Relaxed surfaces of NiPtSeSiP2 (Pca21)

Miller indices refer to the conventional cell with roughly a = 5.7 Å, b = 11.4 Å, c = 5.7 Å. A slab's termination, or an adsorbate's site, needn't be the most stable one. Unless it was free, the lattice is the bulk crystal's, which may come from another functional.

A (010) slab with NH3 added as an adsorbate (H3NNi8P16Pt8Se8Si8), relaxed in r2SCAN+rVV10 with the first 24 atoms held:
52
Lattice="5.6882 5.7095 0 -5.6882 5.7095 0 0 0 24.1288" pbc="T T F"
Se 2.135 2.22 5.726
Se -0.709 6.344 5.726
Se 4.979 6.344 5.726
Se 2.135 7.93 5.726
Ni 0.045 2.817 6.667
Ni -2.799 5.747 6.667
Ni 2.889 5.747 6.667
Ni 0.045 8.527 6.667
Si -2.175 3.519 7.137
Si -5.019 5.045 7.137
Si 0.669 5.045 7.137
Si -2.175 9.229 7.137
P 0.592 2.27 8.723
P -2.252 6.294 8.723
P 3.436 6.294 8.723
P 0.592 7.98 8.723
Pt 2.812 2.85 9.356
Pt -0.032 5.714 9.356
Pt 5.656 5.714 9.356
Pt 2.812 8.56 9.356
P -0.667 3.503 9.985
P -3.511 5.061 9.985
P 2.177 5.061 9.985
P -0.667 9.213 9.985
P 2.181 2.225 11.637
P -0.658 6.367 11.625
P 5.01 6.362 11.64
P 2.175 7.92 11.632
Pt -0.039 2.875 12.246
Pt -2.868 5.71 12.235
Pt 2.798 5.695 12.316
Pt -0.033 8.589 12.275
P -2.259 3.452 12.917
P -5.077 5.129 12.872
P 0.564 5.124 12.914
P -2.258 9.13 12.972
Si 0.653 2.175 14.435
Si -2.154 6.294 14.444
Si 3.627 6.491 14.431
Si 0.633 8.002 14.543
Ni -5.631 5.704 14.94
Ni -2.797 2.886 14.969
Ni 0.063 5.798 14.969
Ni -2.801 8.452 15.015
Se -3.548 5.006 15.846
Se -0.523 3.568 15.913
Se -0.741 9.37 15.907
Se 2.075 6.568 16.223
N 2.381 2.452 16.936
H 1.598 1.822 17.094
H 2.12 3.356 17.323
H -2.512 7.817 17.466
